Relaxed surfaces of MgY2Zn3 (P-3m1)

Miller indices refer to the conventional cell with roughly a = 4.9 Å, c = 6.0 Å. A slab's termination, or an adsorbate's site, needn't be the most stable one. Unless it was free, the lattice is the bulk crystal's, which may come from another functional.

A (10-12) slab (5 Mg, 10 Y and 15 Zn atoms), relaxed in r2SCAN:
30
Lattice="4.8771 0 0 0 10.3972 0 0 0 25.4377" pbc="T T F"
Y 2.439 0.006 7.618
Zn 0 1.867 7.842
Zn 0 5.278 7.762
Y 2.439 3.618 7.874
Mg 2.439 7 7.898
Zn 0 8.677 7.88
Zn 2.439 1.775 10.126
Y 0 6.886 10.161
Zn 2.439 8.784 10.203
Y 0 0.164 10.342
Mg 0 3.536 10.287
Zn 2.439 5.26 10.308
Y 2.439 3.456 12.616
Mg 2.439 0.102 12.719
Zn 0 5.301 12.719
Zn 0 8.766 12.668
Zn 0 1.836 12.769
Y 2.439 7.146 12.821
Y 0 0.041 15.096
Zn 2.439 5.341 15.13
Zn 2.439 1.818 15.234
Mg 0 7.065 15.151
Y 0 3.716 15.277
Zn 2.439 8.827 15.311
Mg 2.439 3.601 17.539
Zn 0 1.925 17.558
Y 2.439 6.984 17.563
Zn 0 8.735 17.595
Zn 0 5.323 17.676
Y 2.439 0.199 17.82

A (0001) slab (6 Mg, 12 Y and 18 Zn atoms), relaxed in r2SCAN:
36
Lattice="4.8771 0 0 0 8.4474 0 0 0 33.4847" pbc="T T F"
Zn 0 8.431 8.169
Y 2.439 1.523 8.753
Y 0 5.602 8.935
Zn 2.439 7.151 9.403
Zn 0 2.778 9.646
Mg 2.439 4.254 10.659
Mg 0 0.044 10.829
Zn 2.439 1.493 11.683
Zn 0 5.619 11.875
Y 2.439 7.069 12.451
Y 0 2.833 12.584
Zn 2.439 4.302 13.627
Zn 0 8.384 13.759
Y 2.439 1.44 14.839
Y 0 5.607 14.961
Zn 2.439 7.08 15.564
Zn 0 2.776 15.736
Mg 0 0.006 16.727
Mg 2.439 4.217 16.757
Zn 2.439 1.447 17.749
Zn 0 5.591 17.92
Y 2.439 7.064 18.524
Y 0 2.784 18.645
Zn 2.439 4.287 19.726
Zn 0 8.369 19.858
Y 2.439 1.39 20.9
Y 0 5.602 21.033
Zn 2.439 7.052 21.61
Zn 0 2.731 21.801
Mg 2.439 4.18 22.655
Mg 0 8.417 22.826
Zn 2.439 1.445 23.838
Zn 0 5.52 24.081
Y 2.439 7.069 24.55
Y 0 2.7 24.731
Zn 2.439 4.24 25.315

A (11-20) slab (5 Mg, 10 Y and 15 Zn atoms), relaxed in r2SCAN:
30
Lattice="6.0616 0 0 0 8.4474 0 0 0 25.0542" pbc="T T F"
Zn 1.123 2.682 7.569
Y 4.195 2.894 7.632
Y 1.867 5.554 7.632
Zn 4.938 5.765 7.569
Mg 0 0 7.724
Zn 3.031 0 7.834
Zn 4.942 1.442 10.042
Zn 1.12 7.006 10.042
Y 1.834 1.434 10.113
Mg 0 4.224 10.097
Zn 3.031 4.224 10.068
Y 4.227 7.013 10.113
Mg 0 0 12.527
Zn 3.031 0 12.527
Zn 1.079 2.84 12.527
Y 4.216 2.817 12.527
Y 1.846 5.63 12.527
Zn 4.982 5.607 12.527
Y 1.834 1.434 14.941
Y 4.227 7.013 14.941
Zn 4.942 1.442 15.012
Mg 0 4.224 14.957
Zn 3.031 4.224 14.986
Zn 1.12 7.006 15.012
Zn 3.031 0 17.22
Mg 0 0 17.331
Y 4.195 2.894 17.422
Y 1.867 5.554 17.422
Zn 1.123 2.682 17.486
Zn 4.938 5.765 17.486

A (10-10) slab (4 Mg, 8 Y and 12 Zn atoms), relaxed in r2SCAN with the first 12 atoms held:
24
Lattice="4.8771 0 0 0 6.0616 0 0 0 30.7869" pbc="T T F"
Mg 2.439 0 11.874
Zn 2.439 3.031 11.874
Y 0 1.843 13.282
Zn 0 4.963 13.282
Zn 2.439 1.098 14.689
Y 2.439 4.218 14.689
Mg 0 0 16.097
Zn 0 3.031 16.097
Y 2.439 1.843 17.505
Zn 2.439 4.963 17.505
Zn 0 1.098 18.913
Y 0 4.218 18.913
Mg 0 6.052 7.736
Zn 0 3.055 7.857
Zn 2.439 4.763 8.671
Y 2.439 1.761 9.068
Y 0 4.295 10.429
Zn 0 1.162 10.517
Zn 2.439 2.982 20.307
Mg 2.439 6.017 20.27
Y 0 1.915 21.705
Zn 0 5.067 21.822
Zn 2.439 0.981 22.928
Y 2.439 4.134 23.055

A (10-13) slab (12 Mg, 24 Y and 36 Zn atoms), relaxed in r2SCAN:
72
Lattice="9.7542 0 0 2.4386 14.0463 0 0 0 26.2362" pbc="T T F"
Mg 9.717 0.208 7.739
Y 9.566 3.461 8.009
Y 4.846 3.476 8.126
Zn 7.255 1.746 8.162
Zn 2.261 1.949 8.273
Zn 2.303 4.957 8.69
Zn 7.246 5.378 8.722
Y 4.63 6.947 8.905
Y 9.864 6.969 9.005
Zn 2.396 8.96 8.962
Zn 7.245 8.313 9.212
Zn 2.426 11.678 9.377
Mg 4.962 10.221 9.552
Mg 9.626 10.224 9.61
Zn 4.869 1.038 9.788
Zn 7.306 12.053 9.95
Y 4.729 13.546 9.874
Y 9.902 13.536 9.923
Zn 9.752 1.542 10.349
Y 7.158 3.054 10.809
Zn 9.768 4.616 10.785
Y 2.602 3.035 10.926
Zn 4.879 4.878 10.937
Mg 2.401 6.426 11.346
Mg 7.35 6.393 11.371
Zn 4.866 8.044 11.607
Y 2.446 9.796 11.748
Zn 9.748 8.089 11.772
Y 7.283 9.725 11.759
Zn 4.945 11.604 12.229
Zn 9.672 11.558 12.241
Y 7.327 13.469 12.544
Y 2.42 13.282 12.555
Zn 2.379 0.788 12.729
Zn 7.371 0.881 12.759
Mg 9.727 2.585 13.014
Mg 4.904 2.646 13.223
Zn 2.498 4.443 13.508
Zn 7.26 4.35 13.477
Y 9.743 5.809 13.692
Y 4.895 5.996 13.681
Zn 2.371 7.674 14.007
Zn 7.398 7.72 13.995
Y 4.87 9.482 14.488
Y 9.787 9.553 14.477
Zn 7.321 11.189 14.464
Zn 2.449 11.234 14.629
Mg 4.914 12.852 14.89
Mg 9.719 12.885 14.865
Zn 9.753 0.353 15.299
Y 2.275 2.197 15.311
Y 7.473 2.177 15.427
Zn 4.863 0.615 15.451
Zn 4.879 3.69 15.887
Y 7.168 5.742 16.313
Zn 9.764 7.225 16.286
Zn 9.763 4.194 16.448
Y 2.587 5.732 16.362
Mg 7.444 9.054 16.626
Mg 2.354 9.057 16.684
Zn 4.89 7.6 16.86
Zn 9.825 10.965 17.024
Y 7.206 12.309 17.231
Zn 4.92 10.318 17.274
Y 2.685 12.331 17.331
Zn 2.574 0.275 17.547
Zn 9.823 13.9 17.514
Zn 2.616 3.282 17.963
Y 9.786 1.755 18.11
Zn 7.376 3.486 18.074
Y 5.065 1.771 18.227
Mg 4.915 5.024 18.497
